Relaxed crystal structures

CdC4HO4N3·2H2O (P21/c), relaxed in r2SCAN+rVV10:
{"group": "P2_1/c", "cell": {"a": 7.395, "b": 9.946, "c": 10.518, "beta": 93.24}, "sites": [["Cd", "4e", 0.198, 0.0918, 0.321], ["C", "4e", 0.114, 0.1812, 0.0343], ["C", "4e", 0.2126, 0.0502, 0.0302], ["C", "4e", 0.3607, 0.6203, 0.5964], ["C", "4e", 0.4648, 0.7217, 0.6757], ["O", "4e", 0.0697, 0.2376, 0.9313], ["O", "4e", 0.0781, 0.0175, 0.6865], ["O", "4e", 0.0842, 0.2219, 0.1451], ["O", "4e", 0.2505, 0.5573, 0.9803], ["O", "4e", 0.4734, 0.7061, 0.7927], ["O", "4e", 0.4627, 0.1873, 0.389], ["N", "4e", 0.2534, 0.5141, 0.425], ["N", "4e", 0.2766, 0.5123, 0.6374], ["N", "4e", 0.3467, 0.6215, 0.4687], ["H", "4e", 0.065, 0.1158, 0.6702], ["H", "4e", 0.1469, 0.4908, 0.2691], ["H", "4e", 0.1942, 0.5357, 0.0605], ["H", "4e", 0.3714, 0.5902, 1.0042], ["H", "4e", 0.3987, 0.6902, 0.4057]]}

CdC6O4N2H2 (P21/c), relaxed in r2SCAN+rVV10:
{"group": "P2_1/c", "cell": {"a": 10.407, "b": 5.446, "c": 11.738, "beta": 103.64}, "sites": [["Cd", "4e", 0.2316, 0.2416, 0.2639], ["C", "4e", 0.0225, 0.6919, 0.4364], ["C", "4e", 0.049, 0.5947, 0.8634], ["C", "4e", 0.1213, 0.5994, 0.5274], ["C", "4e", 0.3807, 0.7297, 0.2819], ["C", "4e", 0.4444, 0.6116, 0.3982], ["C", "4e", 0.4446, 0.2101, 0.0253], ["O", "4e", 0.0435, 0.0169, 0.7163], ["O", "4e", 0.1654, 0.5111, 0.8911], ["O", "4e", 0.3143, 0.5929, 0.204], ["O", "4e", 0.3991, 0.5438, 0.7728], ["N", "4e", 0.0978, 0.0916, 0.0899], ["N", "4e", 0.3905, 0.097, 0.9249], ["H", "4e", 0.2177, 0.6849, 0.5515], ["H", "4e", 0.3985, 0.1225, 0.5463]]}

CdZn3Ge4N8 (P1), relaxed in r2SCAN+rVV10:
{"group": "P1", "cell": {"a": 5.48, "b": 6.525, "c": 5.235, "alpha": 89.95, "beta": 89.87, "gamma": 90}, "sites": [["Cd", "1a", 0.083, 0.125, 0], ["Zn", "1a", 0.9156, 0.8722, 0.4978], ["Zn", "1a", 0.5833, 0.3811, -0.0019], ["Zn", "1a", 0.417, 0.6263, 0.4967], ["Ge", "1a", 0.0758, 0.6262, -0.0023], ["Ge", "1a", 0.9236, 0.3802, 0.5006], ["Ge", "1a", 0.5777, 0.8711, -0.003], ["Ge", "1a", 0.433, 0.127, 0.5002], ["N", "1a", 0.0684, 0.6102, 0.3542], ["N", "1a", 0.9231, 0.4067, 0.8519], ["N", "1a", 0.5664, 0.891, 0.3539], ["N", "1a", 0.4657, 0.1113, 0.8521], ["N", "1a", 0.1003, 0.1418, 0.4243], ["N", "1a", 0.8945, 0.8448, 0.8836], ["N", "1a", 0.5999, 0.3617, 0.3879], ["N", "1a", 0.3986, 0.6425, 0.8884]]}
